Relaxed structures from a DFT study of Ni(CH3CH(CH2)NCHCHNCH(CH3)CH3)(iPr-dad) adsorbed on Ni-terminated δ-Ni2Si(100) (axes b < a < c)

They can include metastable forms and reference structures, such as a clean host or a free molecule. Learned potentials proposed many of the starting structures, and made any amorphous part.

A slab (C16H31N4Ni73Si36), relaxed in rev-vdW-DF2 with the first 48 atoms held:
160
Lattice="13.1821 0 0 -5.6624 11.904 0 0 0 25" pbc="T T F"
Ni -0.02 1.707 6
Ni 10.021 3.691 6
Ni 6.881 5.675 6
Ni 3.74 7.659 6
Ni 0.599 9.643 6
Ni -2.542 11.627 6
Ni 4.464 1.849 6.646
Ni 1.323 3.833 6.646
Ni -1.818 5.817 6.646
Ni 8.223 7.801 6.646
Ni 5.083 9.785 6.646
Ni 1.942 11.769 6.646
Si 8.826 1.8 6.872
Si 5.686 3.784 6.872
Si 2.545 5.768 6.872
Si -0.596 7.752 6.872
Si -3.737 9.736 6.872
Si 6.305 11.72 6.872
Si 2.235 1.8 7.232
Si -0.905 3.784 7.232
Si 9.136 5.768 7.232
Si 5.995 7.752 7.232
Si 2.854 9.736 7.232
Si -0.286 11.72 7.232
Ni 11.055 1.849 7.459
Ni 7.914 3.833 7.459
Ni 4.773 5.817 7.459
Ni 1.632 7.801 7.459
Ni -1.508 9.785 7.459
Ni -4.649 11.769 7.459
Ni 6.571 1.707 8.104
Ni 3.43 3.691 8.104
Ni 0.289 5.675 8.104
Ni -2.851 7.659 8.104
Ni 7.19 9.643 8.104
Ni 4.049 11.627 8.104
Ni 3.47 0.277 8.508
Ni 0.33 2.261 8.508
Ni 10.371 4.245 8.508
Ni 7.23 6.229 8.508
Ni 4.09 8.213 8.508
Ni 0.949 10.197 8.508
Ni 12.169 0.135 9.154
Ni 9.028 2.119 9.154
Ni 5.887 4.103 9.154
Ni 2.747 6.087 9.154
Ni -0.394 8.071 9.154
Ni -3.535 10.055 9.154
Si 7.798 0.184 9.319
Si 4.664 2.165 9.325
Si 8.433 8.109 9.342
Si 5.279 10.099 9.298
Si 1.511 4.154 9.368
Si -1.611 6.128 9.406
Si 1.188 0.152 9.797
Si 11.247 2.146 9.756
Si 8.1 4.122 9.778
Si 4.957 6.099 9.77
Si 1.804 8.091 9.775
Si -1.34 10.069 9.784
Ni 5.559 0.107 9.911
Ni 2.421 2.095 9.906
Ni 9.331 6.053 9.937
Ni 6.181 8.046 9.903
Ni 3.033 10.031 9.906
Ni -0.726 4.065 9.991
Ni 10.023 0.259 10.534
Ni 6.886 2.233 10.517
Ni -2.516 8.152 10.532
Ni 7.532 10.123 10.546
Ni 3.752 4.192 10.596
Ni 0.593 6.19 10.564
Ni 10.046 3.724 11.033
Ni 6.948 5.744 11.021
Ni 3.765 7.727 11.037
Ni 0.612 9.706 11.027
Ni -2.506 11.705 11.039
Ni 0.004 1.792 11.081
Ni 5.041 9.781 11.51
Ni 1.927 11.734 11.546
Ni 4.477 1.867 11.575
Ni 1.343 3.805 11.618
Ni 8.208 7.803 11.576
Ni -1.814 5.702 11.668
Si 6.267 11.636 12.004
Si 8.736 1.736 12.114
Si 2.529 5.75 12.068
Si 2.34 1.76 12.204
Ni 10.999 1.794 12.234
Si 5.636 3.715 12.241
Ni 7.886 3.826 12.217
Ni 4.806 5.834 12.151
Si -0.664 7.678 12.248
Ni 1.609 7.821 12.2
Si 6.003 7.788 12.218
Si 2.837 9.749 12.248
Ni -1.549 9.763 12.197
Si -0.297 11.714 12.242
Ni -4.674 11.752 12.223
Si 9.133 5.754 12.271
Si -3.822 9.664 12.294
Si -0.823 3.708 12.508
Ni 6.56 1.668 12.879
Ni 0.36 5.701 12.915
Ni -2.885 7.626 12.883
Ni 4.008 11.63 12.949
Ni 7.079 9.659 12.988
Ni 3.418 3.792 13.094
Ni 0.947 2.396 13.761
C 11.174 2.117 14.199
H 4.606 6.008 14.153
N -0.942 3.117 14.297
H 10.185 2.553 14.441
H -0.302 5.977 14.538
H -2.251 11.624 14.476
N 4.973 11.685 14.603
C 11.373 0.821 14.87
N 3.617 4.329 14.908
H 4.419 9.728 14.925
C 6.561 9.756 14.894
H -4.692 11.857 14.94
H 0.964 4.751 15.141
C 4.371 5.603 15.162
H 2.594 6.848 15.25
N 1.905 1.769 15.303
H -2.104 4.584 15.255
H 6.282 4.584 15.309
C -0.035 5.185 15.306
H 6.585 8.724 15.285
C 5.225 10.385 15.289
C -1.109 4.107 15.394
H 7.397 10.3 15.362
C -2.66 11.462 15.482
H 12.195 0.734 15.594
H -2.845 10.382 15.597
C 1.698 0.332 15.675
C 5.71 5.354 15.85
H 6.3 6.284 15.837
C 3.496 6.646 15.849
H 4.059 7.587 15.94
C 3.301 3.69 16.011
C 2.664 2.422 16.147
H 0.005 5.782 16.231
H -1.905 11.771 16.222
H 11.334 2.65 16.847
C -1.082 3.435 16.766
C 5.052 10.536 16.807
H 5.595 5.04 16.899
H 3.191 6.33 16.859
H -0.094 2.989 16.957
H 3.651 4.104 16.965
H 4.061 10.956 17.043
C 1.153 0.134 17.093
H 2.901 1.939 17.104
H -4.8 10.985 17.219
H 5.821 11.191 17.241
H 0.271 0.76 17.292
H 5.137 9.552 17.291
H -1.284 4.18 17.55
H 1.908 0.354 17.862

A slab (C16H31N4Ni73Si36), relaxed in rev-vdW-DF2 with the first 48 atoms held:
160
Lattice="13.1821 0 0 -5.6624 11.904 0 0 0 25" pbc="T T F"
Ni -0.02 1.707 6
Ni 10.021 3.691 6
Ni 6.881 5.675 6
Ni 3.74 7.659 6
Ni 0.599 9.643 6
Ni -2.542 11.627 6
Ni 4.464 1.849 6.646
Ni 1.323 3.833 6.646
Ni -1.818 5.817 6.646
Ni 8.223 7.801 6.646
Ni 5.083 9.785 6.646
Ni 1.942 11.769 6.646
Si 8.826 1.8 6.872
Si 5.686 3.784 6.872
Si 2.545 5.768 6.872
Si -0.596 7.752 6.872
Si -3.737 9.736 6.872
Si 6.305 11.72 6.872
Si 2.235 1.8 7.232
Si -0.905 3.784 7.232
Si 9.136 5.768 7.232
Si 5.995 7.752 7.232
Si 2.854 9.736 7.232
Si -0.286 11.72 7.232
Ni 11.055 1.849 7.459
Ni 7.914 3.833 7.459
Ni 4.773 5.817 7.459
Ni 1.632 7.801 7.459
Ni -1.508 9.785 7.459
Ni -4.649 11.769 7.459
Ni 6.571 1.707 8.104
Ni 3.43 3.691 8.104
Ni 0.289 5.675 8.104
Ni -2.851 7.659 8.104
Ni 7.19 9.643 8.104
Ni 4.049 11.627 8.104
Ni 3.47 0.277 8.508
Ni 0.33 2.261 8.508
Ni 10.371 4.245 8.508
Ni 7.23 6.229 8.508
Ni 4.09 8.213 8.508
Ni 0.949 10.197 8.508
Ni 12.169 0.135 9.154
Ni 9.028 2.119 9.154
Ni 5.887 4.103 9.154
Ni 2.747 6.087 9.154
Ni -0.394 8.071 9.154
Ni -3.535 10.055 9.154
Si 4.672 2.17 9.336
Si 1.533 4.149 9.298
Si -1.629 6.149 9.342
Si 8.422 8.119 9.337
Si 5.283 10.093 9.319
Si 7.806 0.178 9.368
Si 4.955 6.115 9.742
Si 1.209 0.156 9.771
Si 11.219 2.134 9.782
Si 8.077 4.127 9.793
Si 1.814 8.069 9.807
Si -1.33 10.06 9.786
Ni 5.564 0.103 9.919
Ni 2.436 2.1 9.907
Ni -0.716 4.088 9.851
Ni 9.308 6.058 9.92
Ni 6.18 8.033 9.944
Ni 3.039 10.009 9.932
Ni 10.019 0.214 10.54
Ni 6.902 2.217 10.525
Ni -2.543 8.169 10.533
Ni 7.53 10.144 10.543
Ni 3.803 4.278 10.607
Ni 0.579 6.187 10.619
Ni 0.005 1.766 11.026
Ni 10.042 3.763 11.019
Ni 0.641 9.707 11.015
Ni -2.495 11.665 11.04
Ni 6.799 5.712 11.098
Ni 3.796 7.63 11.096
Ni 1.315 3.803 11.515
Ni 5.089 9.744 11.538
Ni 4.442 1.828 11.56
Ni -1.846 5.791 11.575
Ni 8.198 7.797 11.569
Ni 1.966 11.713 11.61
Si -0.92 3.771 12.108
Si 2.447 5.685 12.127
Si 6.267 11.693 12.056
Si 2.219 1.773 12.236
Ni 11.014 1.851 12.195
Si 5.636 3.715 12.194
Ni 7.904 3.788 12.216
Si 9.075 5.766 12.247
Ni 1.574 7.82 12.246
Ni -1.507 9.731 12.208
Si -0.291 11.701 12.24
Ni -4.652 11.76 12.178
Si 8.765 1.685 12.314
Si -0.672 7.622 12.301
Si 6.019 7.724 12.315
Si -3.77 9.669 12.28
Si 2.915 9.709 12.269
Ni 4.683 5.749 12.561
Ni 6.532 1.669 12.873
Ni 3.356 3.6 12.936
Ni -2.9 7.616 12.892
Ni 7.174 9.716 12.911
Ni 4.151 11.6 13.004
Ni 0.268 5.543 13.056
Ni 3.053 6.971 13.958
H -0.401 3.097 14.309
C 5.887 7.318 14.28
N 4.821 6.329 14.426
H 0.643 9.794 14.419
H 6.89 6.875 14.472
N 6.302 9.668 14.604
H 4.057 3.545 14.662
H 10.762 4.447 14.903
N 0.216 5.004 14.897
C 4.734 11.585 14.896
H 6.879 11.624 14.909
C 5.725 8.591 15.022
H 3.041 9.363 15.048
H 10.396 0.736 15.216
C -0.411 3.684 15.242
H 6.038 4.822 15.235
N 1.93 7.627 15.294
C 6.077 10.972 15.294
C 1.019 9.94 15.441
H 3.911 11.077 15.425
C 3.973 4.262 15.524
H 2.977 4.728 15.54
C 5.073 5.314 15.482
H 1.308 10.997 15.55
C 11.312 3.866 15.66
C 2.224 9.04 15.71
H 10.826 2.883 15.752
H 1.446 2.761 15.892
C 0.407 5.769 15.95
H 5.063 8.616 15.897
C 1.026 7.042 16.056
H 0.198 9.727 16.143
C 0.413 2.882 16.248
H -0.029 1.879 16.349
H 4.08 3.621 16.413
H -1.955 4.382 16.629
C 6.266 10.854 16.811
H -0.008 5.428 16.908
C 5.204 5.962 16.866
H 6.001 6.718 16.895
H 0.707 7.586 16.953
H 7.252 10.426 17.05
H 0.434 3.342 17.248
H 4.253 6.431 17.16
C 2.691 9.156 17.164
H 3.045 10.182 17.345
H 5.49 10.233 17.28
H 6.204 11.854 17.265
H 3.512 8.461 17.39
H 5.451 5.191 17.611
H 1.877 8.965 17.878

A slab (C16H31N4Ni73Si36), relaxed in rev-vdW-DF2 with the first 48 atoms held:
160
Lattice="13.1821 0 0 -5.6624 11.904 0 0 0 25" pbc="T T F"
Ni -0.02 1.707 6
Ni 10.021 3.691 6
Ni 6.881 5.675 6
Ni 3.74 7.659 6
Ni 0.599 9.643 6
Ni -2.542 11.627 6
Ni 4.464 1.849 6.646
Ni 1.323 3.833 6.646
Ni -1.818 5.817 6.646
Ni 8.223 7.801 6.646
Ni 5.083 9.785 6.646
Ni 1.942 11.769 6.646
Si 8.826 1.8 6.872
Si 5.686 3.784 6.872
Si 2.545 5.768 6.872
Si -0.596 7.752 6.872
Si -3.737 9.736 6.872
Si 6.305 11.72 6.872
Si 2.235 1.8 7.232
Si -0.905 3.784 7.232
Si 9.136 5.768 7.232
Si 5.995 7.752 7.232
Si 2.854 9.736 7.232
Si -0.286 11.72 7.232
Ni 11.055 1.849 7.459
Ni 7.914 3.833 7.459
Ni 4.773 5.817 7.459
Ni 1.632 7.801 7.459
Ni -1.508 9.785 7.459
Ni -4.649 11.769 7.459
Ni 6.571 1.707 8.104
Ni 3.43 3.691 8.104
Ni 0.289 5.675 8.104
Ni -2.851 7.659 8.104
Ni 7.19 9.643 8.104
Ni 4.049 11.627 8.104
Ni 3.47 0.277 8.508
Ni 0.33 2.261 8.508
Ni 10.371 4.245 8.508
Ni 7.23 6.229 8.508
Ni 4.09 8.213 8.508
Ni 0.949 10.197 8.508
Ni 12.169 0.135 9.154
Ni 9.028 2.119 9.154
Ni 5.887 4.103 9.154
Ni 2.747 6.087 9.154
Ni -0.394 8.071 9.154
Ni -3.535 10.055 9.154
Si 7.814 0.17 9.322
Si 4.659 2.162 9.31
Si -1.607 6.144 9.323
Si 5.284 10.098 9.325
Si 1.515 4.153 9.354
Si 8.428 8.139 9.395
Si 8.108 4.155 9.741
Si 4.963 6.121 9.743
Si -1.314 10.082 9.69
Si 1.214 0.142 9.797
Si 11.228 2.143 9.787
Si 1.81 8.089 9.812
Ni 5.568 0.102 9.897
Ni 2.42 2.097 9.925
Ni -0.735 4.072 9.923
Ni 9.344 6.098 9.912
Ni 3.031 10.016 9.927
Ni 6.179 8.042 9.956
Ni 10.048 0.229 10.516
Ni 6.969 2.224 10.519
Ni 0.626 6.179 10.53
Ni 3.727 4.313 10.558
Ni 7.513 10.144 10.567
Ni -2.486 8.309 10.693
Ni 0.007 1.746 11.038
Ni 6.883 5.679 11.03
Ni 9.93 3.728 11.09
Ni 3.807 7.607 11.095
Ni 0.456 9.644 11.121
Ni -2.471 11.484 11.097
Ni 4.417 1.725 11.526
Ni -1.846 5.798 11.535
Ni 1.3 3.8 11.592
Ni 8.178 7.755 11.645
Ni 5.075 9.77 11.55
Ni 1.914 11.723 11.554
Si 5.622 3.652 11.804
Si 8.768 1.72 12.17
Ni 11.022 1.839 12.208
Si -0.932 3.776 12.24
Si 9.076 5.719 12.19
Si -0.636 7.728 12.206
Ni 1.629 7.76 12.221
Ni -4.646 11.725 12.186
Si -0.272 11.663 12.2
Si 6.249 11.675 12.211
Si 2.208 1.733 12.258
Si 2.507 5.664 12.289
Si 5.913 7.713 12.296
Si -3.762 9.625 12.29
Si 2.85 9.695 12.254
Ni 7.799 3.798 12.5
Ni 4.801 5.648 12.479
Ni 3.414 3.539 12.845
Ni 6.54 1.708 12.908
Ni 0.246 5.653 12.881
Ni -1.514 9.819 12.901
Ni 4.009 11.594 12.862
Ni -2.794 7.547 12.997
Ni 7.165 9.701 12.958
C 6.896 3.342 14.318
N 5.573 5.485 14.266
C 5.801 7.875 14.286
Ni 8.539 8.249 14.341
H 4.572 0.291 14.351
H 4.752 8.219 14.426
H 4.774 3.609 14.555
H 10.028 5.268 14.639
H 6.735 2.269 14.673
N 6.772 8.907 14.673
H 7.827 3.631 14.843
N -1.851 10.298 14.772
C 5.704 4.141 14.88
H -0.765 5.892 14.854
C 5.992 6.54 14.887
N -3.016 7.333 14.853
H 7.376 11.52 15.049
H 0.73 10.772 15.277
C -1.282 11.599 15.257
C 10.319 5.967 15.44
H 5.31 10.144 15.491
H 2.435 0.602 15.64
C -3.167 8.38 15.737
C -2.547 9.675 15.689
C -1.385 5.749 15.764
C 6.314 9.771 15.789
H 6.505 6.458 15.853
C 0.056 11.333 15.942
C 7.23 10.967 15.99
C 3.432 0.548 16.103
H 3.835 1.571 16.141
H -1.22 4.725 16.132
H 6.21 0.379 16.205
C 5.697 4.149 16.41
H -4.966 10.642 16.352
H 8.409 6.006 16.487
H -1.039 6.466 16.525
H -2.701 10.206 16.637
C 9.445 5.686 16.663
H 6.795 11.652 16.734
H 5.608 3.114 16.771
H 6.628 4.556 16.831
H 4.844 4.724 16.802
H -3.488 8.12 16.752
H 9.444 4.602 16.854
H -0.092 10.751 16.866
H 5.424 8.169 17.001
H 3.329 0.203 17.144
C 6.163 8.978 17.092
H 7.131 8.541 17.387
H 9.816 6.179 17.574
H 5.827 9.645 17.9

A slab (C16H31N4Ni73Si36), relaxed in rev-vdW-DF2 with the first 48 atoms held:
160
Lattice="13.1821 0 0 -5.6624 11.904 0 0 0 25" pbc="T T F"
Ni -0.02 1.707 6
Ni 10.021 3.691 6
Ni 6.881 5.675 6
Ni 3.74 7.659 6
Ni 0.599 9.643 6
Ni -2.542 11.627 6
Ni 4.464 1.849 6.646
Ni 1.323 3.833 6.646
Ni -1.818 5.817 6.646
Ni 8.223 7.801 6.646
Ni 5.083 9.785 6.646
Ni 1.942 11.769 6.646
Si 8.826 1.8 6.872
Si 5.686 3.784 6.872
Si 2.545 5.768 6.872
Si -0.596 7.752 6.872
Si -3.737 9.736 6.872
Si 6.305 11.72 6.872
Si 2.235 1.8 7.232
Si -0.905 3.784 7.232
Si 9.136 5.768 7.232
Si 5.995 7.752 7.232
Si 2.854 9.736 7.232
Si -0.286 11.72 7.232
Ni 11.055 1.849 7.459
Ni 7.914 3.833 7.459
Ni 4.773 5.817 7.459
Ni 1.632 7.801 7.459
Ni -1.508 9.785 7.459
Ni -4.649 11.769 7.459
Ni 6.571 1.707 8.104
Ni 3.43 3.691 8.104
Ni 0.289 5.675 8.104
Ni -2.851 7.659 8.104
Ni 7.19 9.643 8.104
Ni 4.049 11.627 8.104
Ni 3.47 0.277 8.508
Ni 0.33 2.261 8.508
Ni 10.371 4.245 8.508
Ni 7.23 6.229 8.508
Ni 4.09 8.213 8.508
Ni 0.949 10.197 8.508
Ni 12.169 0.135 9.154
Ni 9.028 2.119 9.154
Ni 5.887 4.103 9.154
Ni 2.747 6.087 9.154
Ni -0.394 8.071 9.154
Ni -3.535 10.055 9.154
Si 4.67 2.164 9.333
Si 1.521 4.159 9.347
Si -1.606 6.126 9.339
Si 8.425 8.119 9.275
Si 5.282 10.117 9.345
Si 7.806 0.181 9.375
Si 1.203 0.183 9.678
Si 11.248 2.119 9.801
Si 8.092 4.107 9.774
Si 4.949 6.119 9.776
Si 1.807 8.083 9.793
Si -1.337 10.068 9.794
Ni 5.556 0.093 9.938
Ni 2.423 2.098 9.901
Ni -0.721 4.056 9.923
Ni 9.321 6.057 9.884
Ni 6.191 8.077 9.892
Ni 3.041 10.026 9.929
Ni 10.014 0.244 10.537
Ni 3.736 4.219 10.541
Ni 0.615 6.176 10.529
Ni -2.507 8.125 10.55
Ni 6.896 2.19 10.593
Ni 7.573 10.311 10.689
Ni 10.065 3.736 11.034
Ni 6.895 5.739 11.045
Ni 3.783 7.734 11.047
Ni 0.632 9.707 11.049
Ni 0.044 1.593 11.114
Ni -2.677 11.633 11.081
Ni 8.199 7.811 11.473
Ni 4.457 1.763 11.551
Ni 1.281 3.772 11.573
Ni -1.845 5.789 11.561
Ni 5.134 9.774 11.582
Ni 1.909 11.751 11.634
Si -3.773 9.687 12.037
Si 5.623 3.723 12.052
Si 2.247 1.752 12.177
Ni 11.024 1.821 12.226
Ni 7.907 3.828 12.173
Ni 4.731 5.799 12.222
Si 9.106 5.768 12.175
Si 5.99 7.731 12.199
Ni 1.609 7.761 12.2
Ni -1.542 9.734 12.197
Si 6.309 11.663 12.222
Si 8.756 1.713 12.284
Si -0.924 3.75 12.255
Si 2.47 5.659 12.303
Si -0.679 7.656 12.263
Si 2.877 9.716 12.252
Si -0.281 11.688 12.286
Ni -4.619 11.807 12.843
Ni 3.424 3.613 12.869
Ni 0.241 5.625 12.882
Ni 4.066 11.581 12.89
Ni 6.508 1.758 13.034
Ni -3.006 7.597 12.953
Ni 7.223 9.531 13.058
Ni 3.561 0.021 13.64
H 7.283 4.003 14.3
H 2.491 3.22 14.505
N 1.734 0.329 14.74
H 7.379 6.903 14.74
H 0.704 9.317 14.715
H -3.615 9.643 14.75
C 9.508 7.252 14.786
H -1.768 9.535 14.796
C -4.68 9.904 14.775
C -4.955 11.325 14.797
N 6.439 2.18 14.87
N 7.569 8.965 14.905
H 9.663 6.187 15.027
H 0.497 2.021 15.128
N -0.939 11.408 15.145
C 8.078 7.608 15.223
H 7.245 11.638 15.18
C 7.02 3.512 15.258
H 5.08 4.481 15.29
C 2.558 2.612 15.441
H -2.923 7.802 15.384
C 1.438 1.578 15.514
H 3.546 2.138 15.508
H 9.014 2.694 15.502
C -1.169 9.992 15.599
C 0.146 9.214 15.658
H -0.068 8.144 15.805
C 6.081 1.462 15.908
C 5.965 4.378 15.94
C 5.487 0.168 15.974
C 8.319 3.354 16.044
H 6.366 5.383 16.122
H 8.801 4.336 16.154
H 2.455 3.337 16.263
H 0.788 9.553 16.485
C 7.936 7.466 16.751
H 6.337 1.847 16.904
H 5.646 3.958 16.907
C -1.939 9.929 16.919
H -2.883 10.488 16.858
H 0.065 11.58 16.927
C 1.243 1.202 16.993
H 0.468 0.436 17.131
H 8.156 2.945 17.053
H 8.243 6.464 17.084
H 6.895 7.644 17.062
H -2.171 8.881 17.159
H 8.575 8.206 17.258
H 2.187 0.821 17.414
H 0.947 2.094 17.565
H -1.351 10.333 17.757
